Relaxed point defects in ScRuZn2 (Fm-3m)

Each is one defect in a periodic cell, named by the atoms that it adds and removes. Nearby atoms may have rearranged, and its site needn't be the most stable one. Unless it was free, the lattice is the bulk crystal's, which may come from another functional.

One Sc vacancy (Ru16Sc15Zn32), relaxed in r2SCAN:
63
Lattice="-6.229 6.229 -6.229 6.229 6.229 -6.229 6.229 -6.229 -6.229" pbc="T T T"
Zn 4.583 4.583 -13.921
Sc 2.943 2.943 -12.458
Ru 6.229 3.115 -12.458
Ru 3.115 6.229 -12.458
Zn 1.26 1.26 -11.198
Zn 4.583 4.583 -10.995
Zn 4.766 1.646 -10.812
Zn 7.692 1.646 -10.812
Zn 1.646 4.766 -10.812
Zn 1.646 7.692 -10.812
Sc 2.943 0 -9.516
Sc 9.516 0 -9.516
Sc 0 2.943 -9.516
Sc 0 9.516 -9.516
Ru 6.229 0 -9.344
Ru 3.115 3.115 -9.344
Ru 0 6.229 -9.344
Ru 0 0 -9.168
Sc 6.229 3.287 -9.172
Sc 3.287 6.229 -9.172
Zn 4.583 -1.463 -7.875
Zn 7.875 -1.463 -7.875
Zn 4.583 1.463 -7.875
Zn 7.875 1.463 -7.875
Zn -1.463 4.583 -7.875
Zn 1.463 4.583 -7.875
Zn -1.463 7.875 -7.875
Zn 1.463 7.875 -7.875
Zn 1.646 -1.646 -7.692
Zn -1.646 1.646 -7.692
Zn 1.646 1.646 -7.692
Zn 4.969 4.969 -7.489
Sc 3.287 -3.287 -6.229
Ru 6.229 -2.939 -6.229
Sc 0 0 -6.229
Ru 3.115 0 -6.229
Sc 6.229 0 -6.229
Ru 6.229 2.939 -6.229
Ru 0 3.115 -6.229
Sc -3.287 3.287 -6.229
Sc 3.287 3.287 -6.229
Ru -2.939 6.229 -6.229
Sc 0 6.229 -6.229
Ru 2.939 6.229 -6.229
Zn 4.969 -4.969 -4.969
Zn -4.969 4.969 -4.969
Zn 4.969 4.969 -4.969
Zn 1.646 -1.646 -4.766
Zn -1.646 1.646 -4.766
Zn 1.646 1.646 -4.766
Zn 4.583 -1.463 -4.583
Zn 4.583 1.463 -4.583
Zn -1.463 4.583 -4.583
Zn 1.463 4.583 -4.583
Ru 0 0 -3.29
Ru 3.115 -3.115 -3.115
Ru -3.115 3.115 -3.115
Ru 3.115 3.115 -3.115
Sc 2.943 0 -2.943
Sc 0 2.943 -2.943
Zn 1.26 -1.26 -1.26
Zn -1.26 1.26 -1.26
Zn 1.26 1.26 -1.26
